Relaxed surfaces of As3Zr6S6In2 (P63/m)

Miller indices refer to the conventional cell with roughly a = 6.5 Å, c = 21.3 Å. A slab's termination, or an adsorbate's site, needn't be the most stable one. Unless it was free, the lattice is the bulk crystal's, which may come from another functional.

A (0001) slab (6 As, 4 In, 12 S and 12 Zr atoms), relaxed in RPBE with the first 18 atoms held:
34
Lattice="6.5889 0 0 -3.2945 5.7062 0 0 0 36.8157" pbc="T T F"
In 3.294 1.902 6.691
S 2.191 0.023 8.632
S 5.473 1.886 8.632
S 2.219 3.797 8.632
Zr 4.346 0.003 10.126
Zr 1.124 1.941 10.126
Zr 4.414 3.762 10.126
As 0 0 11.704
As 3.294 1.902 11.704
As 0 3.804 11.704
Zr -1.119 1.944 13.282
Zr 2.171 3.765 13.282
Zr -1.051 5.704 13.282
S 1.074 1.889 14.776
S -2.195 3.832 14.776
S 1.122 5.691 14.776
In 0 0 17.158
In 0 3.804 17.158
S 1.061 1.901 19.538
S -2.179 3.837 19.538
S 1.118 5.674 19.538
Zr 2.235 0.053 21.029
Zr 5.426 1.909 21.029
Zr 2.223 3.744 21.029
As 0 0 22.613
As 3.294 1.902 22.609
As 0 3.804 22.608
Zr 4.35 0.055 24.192
Zr 1.167 1.911 24.192
Zr 4.366 3.74 24.192
S -1.062 1.88 25.68
S 2.198 3.846 25.68
S -1.136 5.686 25.68
In 0 0 27.638

A (0001) slab with H added as an adsorbate (6 As, 1 H, 4 In, 12 S and 12 Zr atoms), relaxed in RPBE with the first 18 atoms held:
35
Lattice="6.5889 0 0 -3.2945 5.7062 0 0 0 36.8157" pbc="T T F"
In 3.294 1.902 6.691
S 2.191 0.023 8.632
S 5.473 1.886 8.632
S 2.219 3.797 8.632
Zr 4.346 0.003 10.126
Zr 1.124 1.941 10.126
Zr 4.414 3.762 10.126
As 0 0 11.704
As 3.294 1.902 11.704
As 0 3.804 11.704
Zr -1.119 1.944 13.282
Zr 2.171 3.765 13.282
Zr -1.051 5.704 13.282
S 1.074 1.889 14.776
S -2.195 3.832 14.776
S 1.122 5.691 14.776
In 0 0 17.158
In 0 3.804 17.158
S 1.074 1.904 19.571
S -2.182 3.824 19.571
S 1.108 5.684 19.571
Zr -1.089 1.902 21.06
Zr 2.192 3.812 21.06
Zr -1.103 5.698 21.06
As 3.294 1.902 22.5
As 0 0 22.747
As 0 3.804 22.743
Zr 4.267 0.227 24.354
Zr 1.358 1.897 24.354
Zr 4.259 3.581 24.354
H 3.294 1.902 24.939
S -0.903 1.895 25.783
S 2.105 3.977 25.783
S -1.202 5.541 25.783
In 0 0 27.776

A (0001) slab with H added as an adsorbate (6 As, 1 H, 4 In, 12 S and 12 Zr atoms), relaxed in RPBE with the first 18 atoms held:
35
Lattice="6.5889 0 0 -3.2945 5.7062 0 0 0 36.8157" pbc="T T F"
In 0 0 6.679
S 2.157 0 8.637
S -1.078 1.868 8.637
S 2.216 3.838 8.637
Zr 4.346 0.003 10.126
Zr 1.124 1.941 10.126
Zr 4.414 3.762 10.126
As 0 0 11.704
As 3.294 1.902 11.704
As 0 3.804 11.704
Zr -1.119 1.944 13.282
Zr 2.171 3.765 13.282
Zr -1.051 5.704 13.282
S 1.074 1.889 14.776
S -2.195 3.832 14.776
S 1.122 5.691 14.776
In 0 0 17.158
In 0 3.804 17.158
S 1.087 1.892 19.561
S -2.199 3.819 19.561
S 1.112 5.701 19.561
Zr 2.19 0.007 21.051
Zr 5.488 1.894 21.051
Zr 2.205 3.806 21.051
As 0 3.804 22.49
As 0 0 22.736
As 3.294 1.902 22.741
Zr 0.974 2.132 24.347
Zr -1.934 3.797 24.347
Zr 0.961 5.483 24.347
H 0 3.804 24.937
S 2.104 0.173 25.775
S 5.387 1.735 25.775
S 2.393 3.798 25.775
In 3.294 1.902 27.766

A (0001) slab with H added as an adsorbate (6 As, 1 H, 4 In, 12 S and 12 Zr atoms), relaxed in RPBE with the first 18 atoms held:
35
Lattice="6.5889 0 0 -3.2945 5.7062 0 0 0 36.8157" pbc="T T F"
In 0 0 6.679
S 2.157 0 8.637
S -1.078 1.868 8.637
S 2.216 3.838 8.637
Zr 4.346 0.003 10.126
Zr 1.124 1.941 10.126
Zr 4.414 3.762 10.126
As 0 0 11.704
As 3.294 1.902 11.704
As 0 3.804 11.704
Zr -1.119 1.944 13.282
Zr 2.171 3.765 13.282
Zr -1.051 5.704 13.282
S 1.074 1.889 14.776
S -2.195 3.832 14.776
S 1.122 5.691 14.776
In 0 0 17.158
In 0 3.804 17.158
S 1.135 1.825 19.526
S -2.15 3.733 19.525
S 1.144 5.626 19.521
Zr -1.007 1.859 21.025
Zr 2.239 3.723 20.991
Zr -1.105 5.602 21.02
As 3.405 1.707 22.649
As 0.128 3.863 22.649
As 3.183 5.624 22.654
Zr 1.116 1.828 24.098
Zr -2.128 3.743 24.098
Zr 1.174 5.561 24.8
S -1.002 1.99 25.674
S 2.369 3.511 25.659
S -1.229 5.669 25.672
H 1.205 5.508 26.711
In 3.644 1.299 27.868
